Relaxed structures: Fm-3m Al(100) on I-42d CaGeN2(001)

4 cells of Al(100) on 1 of CaGeN2(001), with [01-1] along [010]; the film is strained by −3.4% and −3.4% in the plane and +3.9% along its normal. The learned potential PET-MAD placed the film on the substrate, for up to three pairs of terminations. DFT then relaxed up to 6 Å on each side of the interface, with the rest of the substrate held and the rest of the film rigid, and the same atoms of each slab alone.

The interface (Al24Ca11Ge11N22), relaxed in r2SCAN+rVV10:
68
Lattice="5.4352 0 0 0 5.4352 0 0 0 44.8" pbc="T T F"
N 0.778 1.96 6.833
Ca 2.791 2.735 7.219
Ge 0.262 0.447 7.507
N 1.355 4.582 8.219
N 4.088 0.88 8.309
Ca 0.104 2.784 9.155
Ge 2.734 5.411 9.178
N 3.634 4.009 9.997
N 1.813 1.285 10.133
Ca 5.413 0.003 10.958
Ge 2.728 2.687 10.951
N 1.351 3.634 11.8
N 4.066 1.784 11.873
Ca 2.718 0 12.718
Ge 0 2.718 12.718
N 0.928 1.359 13.601
N 4.507 4.076 13.601
Ge 0 0 14.484
Ca 2.718 2.718 14.484
N 4.076 0.928 15.368
N 1.359 4.507 15.368
Ge 2.718 0 16.251
Ca 0 2.718 16.251
N 1.789 1.359 17.134
N 3.646 4.076 17.134
Ca 0 0 18.018
Ge 2.718 2.718 18.018
N 4.076 1.789 18.901
N 1.359 3.646 18.901
Ca 2.718 0 19.785
Ge 0 2.718 19.785
N 0.929 1.361 20.675
N 4.506 4.059 20.698
Ge 5.431 0.004 21.55
Ca 2.693 2.721 21.668
N 4.087 0.913 22.457
N 1.323 4.544 22.503
Ca 5.396 2.735 23.199
Ge 2.72 0.015 23.348
N 1.792 1.48 24.084
N 3.642 4.021 24.125
Ca 0.006 0.082 24.911
Ge 2.686 2.733 25.17
N 4.146 1.821 26.049
Al 4.486 3.249 27.301
Al 1.691 3.835 27.349
Al 3.754 0.54 27.409
Al 1.152 1.042 27.791
Al 2.716 2.4 29.532
Al 5.243 5.066 29.632
Al 5.373 2.395 29.708
Al 2.548 5.079 29.714
Al 1.271 1.015 31.719
Al 3.981 1.021 31.696
Al 1.224 3.725 31.701
Al 3.942 3.726 31.743
Al 2.615 2.37 33.786
Al 5.332 2.37 33.786
Al 2.615 5.087 33.786
Al 5.332 5.087 33.786
Al 1.254 1.009 35.862
Al 3.971 1.009 35.862
Al 1.254 3.727 35.862
Al 3.971 3.727 35.862
Al 2.613 2.367 37.942
Al 5.331 2.367 37.942
Al 2.613 5.084 37.942
Al 5.331 5.084 37.942

The strained slab of Fm-3m Al(100) alone (Al24), relaxed in r2SCAN+rVV10:
24
Lattice="5.4352 0 0 0 5.4352 0 0 0 24" pbc="T T F"
Al 1.234 1.018 6.829
Al 3.951 1.012 6.829
Al 1.234 3.735 6.829
Al 3.951 3.729 6.829
Al 2.592 2.374 8.886
Al 5.31 2.374 8.886
Al 2.592 5.091 8.886
Al 5.31 5.091 8.886
Al 1.234 1.015 10.952
Al 3.951 1.015 10.952
Al 1.234 3.732 10.952
Al 3.952 3.733 10.952
Al 2.593 2.374 13.029
Al 5.311 2.374 13.029
Al 2.593 5.092 13.029
Al 5.311 5.092 13.029
Al 1.232 1.013 15.105
Al 3.95 1.013 15.105
Al 1.232 3.731 15.105
Al 3.95 3.731 15.105
Al 2.592 2.371 17.185
Al 5.31 2.371 17.185
Al 2.592 5.089 17.185
Al 5.31 5.089 17.185
